Relaxed structures: MoSc on amorphous HfO2

The learned potential PET-MAD made the oxide and the electrode by melting and quenching. DFT then relaxed the atoms toward forces of 0.1 eV/Å.

A periodic stack of oxide and electrode (Hf42Mo30O84Sc30), relaxed in r2SCAN:
186
Lattice="10.5 0 0 0 10.5 0 0 0 25.6408" pbc="T T T"
O 9.748 0.333 0.02
O 6.858 0.877 0.057
Hf 2.887 2.11 0.07
O 6.224 4.923 0.082
O 1.496 6.081 0.066
O 3.837 3.955 0.212
O 8.399 3.423 0.533
Hf 6.392 2.904 0.679
Hf 5.283 10.319 0.833
O 9.797 5.561 1.008
O 4.093 8.699 0.968
Hf 5.818 6.93 1.116
O 6.83 8.899 1.119
O 1.558 8.528 1.233
O 9.499 8.376 1.277
O 4.688 1.807 1.368
O 3.89 6.301 1.381
O 2.276 0.564 1.519
Hf 10.384 3.693 1.485
O 1.989 3.112 1.728
Hf 0.156 10.108 1.668
O 7.451 6.049 1.977
Hf 0.446 6.941 2.051
O 10.374 1.71 2.243
Hf 3.486 4.586 2.327
O 5.49 4.03 2.363
O 8.758 10.249 2.727
O 7.106 2.176 2.835
Hf 7.946 8.326 2.833
O 5.099 10.282 2.772
O 0.968 5.019 2.914
Hf 3.035 9.245 2.904
O 5.881 7.657 3.094
Hf 1.859 1.654 3.324
O 9.133 3.817 3.316
Hf 7.152 4.497 3.521
O 1.92 7.518 3.488
O 1.105 10.14 3.532
Hf 5.142 1.772 3.558
O 9.553 7.241 3.63
Hf 8.904 1.572 3.704
O 3.389 3.041 3.854
O 3.364 0.571 4.123
O 3.83 5.619 4.063
O 0.486 2.382 4.657
Hf 0.263 4.34 4.751
O 7.18 6.002 4.755
O 3.879 8.544 4.786
O 7.562 8.601 4.839
O 5.767 3.555 4.875
Hf 5.74 7.509 5.122
O 9.165 0.33 5.231
O 6.001 0.823 5.154
Hf 2.506 6.999 5.394
Hf 3.945 4.251 5.69
O 1.933 4.984 5.663
Hf 8.944 7.188 5.703
O 9.496 5.249 5.923
O 0.564 7.737 6.001
Hf 4.138 10.452 6.055
Hf 0.199 9.854 6.209
O 4.428 6.33 6.294
O 2.174 10.043 6.298
O 3.93 2.117 6.398
Hf 7.495 10.311 6.396
Sc 6.035 2.479 6.691
O 5.69 9.081 6.654
O 8.942 8.838 7.014
O 7.269 6.795 7.12
Sc 8.108 4.855 7.462
Sc 5.246 6.425 8.223
Mo 1.127 7.449 8.327
Mo 2.176 9.741 8.384
Sc 3.598 1.995 8.488
Sc 8.007 1.85 8.715
Sc 8.203 7.722 8.821
Sc 5.459 9.853 8.835
Mo 9.484 10.185 8.776
Mo 5.42 3.933 9.145
Mo 1.044 1.045 9.379
Sc 2.529 4.945 9.428
Mo 10.058 5.955 9.646
Mo 7.719 4.536 9.978
Mo 2.997 7.506 10.142
Sc 10.4 3.31 10.335
Sc 0.231 8.706 10.693
Mo 3.407 10.246 10.754
Sc 5.836 1.912 11
Mo 7.626 9.79 11.138
Mo 9.151 1.06 11.188
Mo 5.331 5.125 11.433
Sc 5.327 8.105 11.598
Mo 1.377 0.703 11.824
Sc 8.123 6.879 11.878
Sc 3.029 3.003 11.955
Sc 0.631 5.743 12.25
Mo 2.494 8.533 12.497
Sc 7.945 3.811 12.676
Mo 3.596 5.963 12.838
Mo 4.572 0.302 13.102
Mo 7.078 0.739 13.27
Sc 9.687 9.617 13.496
Sc 0.124 2.475 13.61
Sc 5.221 3.466 13.975
Mo 6.662 8.774 14.02
Mo 6.151 6.272 14.082
Sc 2.002 10.426 14.341
Mo 1.491 7.288 14.443
Mo 2.078 4.636 14.639
Mo 4.009 8.268 14.899
Sc 8.804 7.095 15.137
Mo 8.19 2.124 15.18
Mo 2.848 2.458 15.166
Mo 9.089 4.319 15.346
Mo 4.12 5.956 15.714
Sc 5.492 0.737 15.75
Mo 8.104 9.857 15.91
Mo 0.697 8.774 16.144
Mo 10.243 0.533 16.272
Mo 0.595 2.887 16.454
Sc 6.518 4.457 16.652
Sc 0.446 5.999 17.012
Sc 6.342 7.886 17.031
Sc 2.59 0.184 17.119
Sc 2.837 4.146 17.72
Sc 8.482 2.319 17.874
Sc 3.024 7.327 18.024
Sc 9.355 8.751 18.361
O 7.088 3.835 18.648
O 10.022 6.742 18.898
O 2.422 0.753 19.025
O 7.392 7.638 18.986
Hf 0.872 2.089 19.054
Hf 8.232 5.739 19.083
O 5.174 9.649 19.564
O 9.446 1.918 19.701
O 1.954 3.776 19.715
O 4.41 2.509 20.14
Hf 0.982 5.744 20.124
O 2.868 6.745 20.088
Hf 3.921 0.481 20.318
Hf 5.998 3.747 20.431
O 8.961 9.575 20.356
Hf 6.747 8.882 20.533
O 9.586 4.922 20.553
O 7.111 5.383 20.776
Hf 8.761 1.064 21.389
O 2.914 9.478 21.36
O 6.959 0.138 21.538
O 7.309 2.788 21.553
Hf 2.928 3.373 21.577
O 0.854 7.404 21.619
O 2.308 1.518 21.652
O 5.208 7.827 21.823
Hf 3.076 7.57 21.916
O 4.7 4.379 21.999
O 1.436 4.741 21.978
O 7.946 7.812 21.962
Hf 9.859 8.644 22.073
Hf 8.55 4.441 22.175
O 10.402 0.139 22.346
O 4.635 0.755 22.289
O 9.675 2.749 22.546
Hf 2.9 0.111 23.149
Hf 6.517 7.386 23.348
O 7.053 5.343 23.413
Hf 6.234 0.898 23.525
O 8.283 0.845 23.578
O 2.953 6.107 23.584
O 2.871 3.394 23.713
O 9.671 5.209 23.786
O 2.711 8.687 23.792
Hf 10.221 1.487 24.044
Hf 1.26 4.859 24.009
O 9.528 8.63 23.975
Hf 4.771 4.638 24.118
O 6.454 9.372 24.078
O 5.837 2.823 24.28
O 1.644 0.993 24.422
O 4.973 6.854 24.691
O 4.18 0.603 24.785
O 7.593 7.279 25.148
O 0.549 3.205 25.167
Hf 8.25 9.437 25.236
Hf 8.244 5.397 25.372
Hf 2.958 7.417 25.38

A periodic stack of oxide and electrode (Hf42Mo30O84Sc30), relaxed in r2SCAN:
186
Lattice="10.5 0 0 0 10.5 0 0 0 25.3554" pbc="T T T"
O 5.563 3.454 0.107
O 3.101 4.055 0.058
O 4.526 9.025 0.087
O 9.379 7.16 0.197
O 6.779 5.585 0.399
O 7.348 8.784 0.499
Hf 4.669 5.361 0.627
O 3.132 6.837 0.65
Hf 0.924 7.011 0.733
Hf 1.071 0.459 0.796
Hf 7.608 3.719 0.799
Hf 3.907 2.42 1.149
O 5.553 0.961 1.209
Hf 7.701 7.076 1.424
O 1.695 2.461 1.638
O 0.903 5.074 1.619
O 1.962 9.081 1.623
Hf 3.924 8.392 1.987
O 5.479 6.938 2.17
O 4.367 4.295 2.29
O 7.036 2.744 2.443
O 8.142 5.256 2.574
O 10.495 7.478 2.631
O 0.442 0.224 2.676
O 9.539 2.694 2.84
O 4.048 1.949 3.09
Hf 0.85 3.676 3.088
O 4.89 9.703 3.112
Hf 5.946 1.088 3.284
O 7.823 7.725 3.397
O 7.841 0.318 3.713
O 3.013 7.935 3.744
Hf 1.122 8.93 3.651
Hf 9.78 1.073 4.119
Hf 7.963 3.654 4.053
Hf 6.104 6.607 4.209
Hf 9.476 6.589 4.212
Hf 4.096 3.743 4.285
O 2.193 4.592 4.265
O 9.947 4.665 4.479
O 6.024 2.864 4.683
O 9.913 9.601 4.726
O 0.887 2.209 4.793
O 4.473 5.728 4.767
O 2.256 10.151 4.888
O 7.32 5.312 5.135
Hf 7.854 9.256 5.111
Hf 4.124 9.365 5.146
O 5.645 0.321 5.213
O 0.757 7.19 5.151
O 6 8.212 5.334
O 8.796 2.383 5.46
O 3.444 2.366 5.629
Hf 2.552 6.177 5.717
O 8.729 7.518 5.854
Sc 0.125 3.709 6.276
O 3.497 7.861 6.347
Hf 2.021 1.099 6.366
Hf 5.279 1.929 6.561
O 7.814 10.22 6.832
O 4.007 10.473 7.039
O 0.11 1.023 7.12
Sc 10.284 7.165 7.226
O 6.893 2.808 7.34
Sc 7.087 4.858 7.419
Mo 3.266 3.685 7.533
Hf 8.645 1.583 7.588
Sc 6.042 9.819 7.843
Sc 3.105 8.024 8.321
Mo 1.576 5.348 8.437
Mo 0.953 2.49 8.737
Mo 9.396 4.167 8.938
Sc 3.558 0.822 9.023
Mo 4.602 5.306 9.115
Mo 0.705 10.48 9.116
Sc 6.169 2.761 9.445
Mo 0.865 8.033 9.649
Sc 8.545 9.014 9.946
Mo 3.173 3.588 10.215
Mo 6.106 0.053 10.52
Sc 9.096 1.606 10.544
Mo 7.666 5.06 10.522
Mo 9.831 6.347 10.524
Sc 5.488 7.679 10.504
Mo 1.543 1.465 11.084
Mo 0.362 3.994 11.08
Sc 2.537 6.275 11.155
Mo 3.109 9.545 11.253
Mo 4.428 1.533 11.645
Sc 5.242 4.701 12.129
Sc 0.371 9.115 12.152
Sc 7.098 2.215 12.635
Mo 2.528 3.37 12.735
Sc 7.928 7.118 12.728
Mo 8.754 4.329 12.898
Mo 8.432 10.295 12.938
Mo 10.223 1.855 13.218
Sc 5.521 9.863 13.213
Mo 2.538 0.461 13.331
Sc 0.607 5.594 13.556
Sc 3.054 8.011 13.794
Sc 4.762 2.2 14.564
Mo 3.293 4.955 14.582
Mo 9.315 8.508 14.567
Mo 0.415 10.347 14.838
Mo 7.873 0.907 15.134
Mo 1.837 2.395 15.073
Mo 9.063 5.777 15.226
Mo 9.655 2.956 15.374
Sc 6.72 4.582 15.37
Sc 6.531 8.551 15.712
Sc 3.374 10.412 16.237
Mo 1.492 4.517 16.289
Sc 0.905 7.219 16.251
Mo 6.093 0.738 16.735
Sc 4.103 6.594 16.742
Sc 9.033 9.574 17.074
Mo 7.931 6.792 17.332
Sc 0.671 1.495 17.543
Sc 3.968 3.31 17.455
Sc 7.684 2.467 17.834
Sc 9.729 4.637 17.84
O 2.401 7.466 17.871
O 2.28 0.189 18.094
O 4.173 5.356 18.499
O 10.154 10.335 18.578
Hf 1.337 8.956 18.803
Hf 2.163 5.683 18.887
Sc 6.767 8.766 18.974
O 3.961 2.221 19.229
Hf 6.1 5.648 19.272
O 6.648 3.655 19.472
O 0.855 1.983 19.639
O 8.16 1.589 19.691
O 9.672 4.075 19.808
Hf 5.826 1.596 19.935
Hf 9.109 6.989 19.884
O 3.169 9.211 19.949
Hf 2.593 0.919 20.036
O 0.728 7.358 20.144
O 8.586 8.914 20.304
O 6.15 10.143 20.329
O 5.678 7.52 20.41
Hf 9.498 0.24 20.499
O 2.126 4.61 20.667
O 0.951 9.933 20.654
O 7.631 5.823 20.853
Hf 8.101 3.67 21.065
Hf 4.638 9.199 21.24
O 4.24 0.786 21.319
Hf 0.664 3.295 21.291
O 4.928 5.167 21.331
O 6.692 2.267 21.701
O 1.873 1.664 21.871
O 9.483 1.979 21.927
Hf 1.101 8.413 22.133
O 9.712 4.516 22.222
Hf 3.229 4.921 22.404
Hf 6.147 6.445 22.358
O 2.597 6.949 22.367
O 9.999 7.384 22.748
O 9.986 9.96 22.675
O 2.979 9.568 22.8
O 5.231 8.228 22.931
O 4.122 3.09 22.981
O 1.608 3.832 23.128
O 7.202 4.519 23.057
Hf 3.283 1.165 23.178
Hf 6.044 2.837 23.477
O 7.686 7.099 23.528
Hf 9.208 5.642 23.73
O 7.683 10.223 23.723
O 5.248 0.921 23.766
Hf 9.274 1.133 23.812
O 4.537 5.951 23.893
Hf 3.458 7.867 24.063
Hf 8.941 8.688 24.077
O 1.455 8.293 24.427
O 0.721 5.758 24.51
O 7.693 2.147 24.716
O 0.333 1.947 24.795
Hf 6.116 10.232 25.115
O 2.886 1.024 25.23
Hf 1.088 3.867 25.153
O 9.323 4.214 25.225
O 9.924 10.156 25.285

A periodic stack of oxide and electrode (Hf42Mo30O84Sc30), relaxed in r2SCAN:
186
Lattice="10.5 0 0 0 10.5 0 0 0 25.5499" pbc="T T T"
Hf 3.491 3.83 0.029
Hf 6.178 1.558 0.095
Hf 8.78 9.041 0.123
Hf 5.949 6.435 0.322
O 10.226 7.605 0.406
O 2.215 10.308 0.482
O 4.848 0.041 0.888
O 1.909 4.759 1.046
O 7.465 0.246 1.129
O 7.238 8.102 1.066
O 5.298 2.939 1.24
O 7.493 5.323 1.208
O 2.242 7.498 1.223
O 4.751 8 1.368
O 0.265 1.731 1.535
O 9.925 4.473 1.481
O 4.452 5.466 1.66
O 2.93 2.524 1.793
O 9.751 9.633 1.866
Hf 6.145 9.445 2.24
Hf 3.056 0.469 2.272
Hf 0.989 3.449 2.396
Hf 0.424 8.009 2.448
O 8.162 2.715 2.532
Hf 8.878 0.909 2.635
Hf 3.648 6.969 2.759
Hf 4.578 3.755 3.005
O 1.938 9.42 3.024
Hf 8.415 4.711 3.078
O 9.564 6.637 3.171
O 4.563 10.204 3.425
O 6.321 4.563 3.571
O 1.836 6.776 3.656
O 7.433 10.248 3.679
O 5.437 7.825 3.776
O 1.993 1.26 3.872
O 2.456 3.847 3.884
O 10.161 3.792 4.026
O 4.054 5.604 4.31
O 10.385 8.722 4.377
O 9.739 0.864 4.547
O 4.653 2.466 4.575
O 7.903 5.906 4.886
Hf 1.17 10.146 4.884
Hf 5.917 6.028 5.089
Hf 2.033 5.444 5.207
Hf 9.329 7.256 5.229
Hf 4.748 9.209 5.306
Hf 2.738 2.328 5.443
O 7.786 2.295 5.638
O 2.899 9.57 5.687
Hf 8.001 0.16 5.751
Hf 10.044 2.603 5.904
O 0.291 6.165 5.926
O 5.89 0.123 6.148
O 1.432 3.684 6.209
O 8.274 8.702 6.245
O 5.013 7.443 6.291
O 1.139 1.193 6.352
Hf 5.877 2.579 6.376
O 5.908 4.623 6.513
O 3.879 2.508 7.123
O 2.691 5.779 7.083
Mo 8.216 2.02 7.939
Sc 0.611 6.112 7.966
Sc 4.14 6.899 8.143
Sc 2.655 3.882 8.173
Sc 0.344 0.742 8.393
Sc 6.808 4.944 8.375
Sc 8.754 8.615 8.375
Sc 5.905 10.367 8.375
Mo 9.916 3.367 9.261
Mo 4.903 2.404 9.363
Mo 8.128 0.518 9.894
Sc 3.236 9.444 9.852
Mo 0.734 7.812 10.032
Mo 6.105 7.939 10.025
Mo 4.701 4.742 10.158
Sc 8.989 5.938 10.385
Sc 2.295 1.659 10.799
Sc 7.201 3.051 10.884
Sc 1.267 4.624 10.99
Mo 0.166 9.919 10.956
Mo 5.231 0.667 11.148
Mo 8.357 8.44 11.224
Mo 9.861 1.945 11.284
Mo 6.33 6.097 11.617
Sc 3.254 6.791 11.571
Mo 7.632 0.118 12.382
Mo 0.336 7.128 12.391
Sc 3.974 3.471 12.589
Mo 9.542 4.323 12.702
Sc 5.468 8.74 12.711
Sc 2.565 9.993 13.108
Mo 0.918 2.244 13.326
Mo 7.998 7.194 13.301
Sc 6.895 4.274 13.628
Sc 10.002 9.392 13.71
Mo 5.055 1.03 13.826
Mo 1.764 5.034 13.831
Mo 8.544 1.911 13.939
Sc 4.631 6.232 14.39
Mo 9.922 5.869 14.688
Mo 2.091 7.429 14.693
Mo 7.366 9.839 14.857
Mo 2.406 2.298 15.165
Mo 10.146 3.395 15.358
Mo 4.803 9.629 15.378
Mo 4.567 3.567 15.463
Mo 6.541 1.717 15.713
Sc 10.198 0.665 15.927
Sc 7.187 7.148 16.041
Mo 7.138 4.263 16.055
Mo 2.292 9.794 16.056
Sc 1.963 5.053 16.526
Sc 0.009 7.928 16.659
Sc 3.932 7.769 17.258
Sc 4.144 1.239 17.355
Sc 9.328 4.992 17.602
Sc 6.786 9.954 17.787
Sc 8.091 2.268 17.926
Sc 0.737 2.587 17.986
Sc 5.431 4.224 18.206
O 0.442 7.854 18.753
O 8.073 8.598 18.779
Hf 1.677 9.456 18.844
O 4.363 2.508 19.02
O 9.546 3.188 19.074
O 3.213 8.112 19.204
O 3.801 5.071 19.3
O 8.893 5.679 19.509
O 7.668 0.726 19.555
O 6.893 3.377 19.596
O 1.645 2.104 19.723
Hf 7.321 7.027 19.8
O 0.038 10.351 19.817
O 5.362 7.111 19.949
Hf 5.843 1.625 20.146
Hf 4.739 9.24 20.101
Hf 0.298 6.427 20.188
Hf 3.028 3.448 20.309
Hf 8.71 9.693 20.414
Hf 8.556 3.898 20.69
Hf 3.589 6.484 20.769
O 2.548 10.224 20.77
O 1.814 5.026 21.026
O 9.197 7.675 21.142
O 6.844 8.824 21.213
Hf 0.755 1.078 21.29
O 1.667 7.538 21.349
O 5.191 0.282 21.624
O 4.626 2.79 21.566
O 7.278 5.616 21.603
O 10 2.681 21.756
O 9.904 5.237 21.799
O 9.299 0.265 22.041
O 4.238 8.246 21.954
O 2.132 2.621 22.135
O 4.49 5.338 22.07
O 7.442 2.956 22.293
Hf 2.434 8.999 22.474
Hf 0.803 4.119 22.829
Hf 8.611 6.561 22.866
Hf 3.708 1.523 22.989
Hf 5.864 4.325 22.963
Hf 6.01 9.266 23.043
O 1.489 0.291 23.127
Hf 8.66 1.631 23.38
O 8.048 8.261 23.819
O 3.991 10.084 23.759
O 6.912 0.391 23.918
O 5.063 2.517 24.109
O 2.175 4.882 24.088
O 7.381 5.473 24.167
O 10.056 5.578 24.239
O 2.195 7.876 24.201
O 10.299 2.824 24.279
O 5.335 7.942 24.486
O 2.593 2.218 24.671
O 4.997 4.994 24.739
O 9.624 0.236 24.772
O 7.777 2.683 25.06
Hf 0.89 1.133 25.189
Hf 1.297 6.346 25.299
Hf 8.741 4.4 25.447
Hf 3.597 8.832 25.422
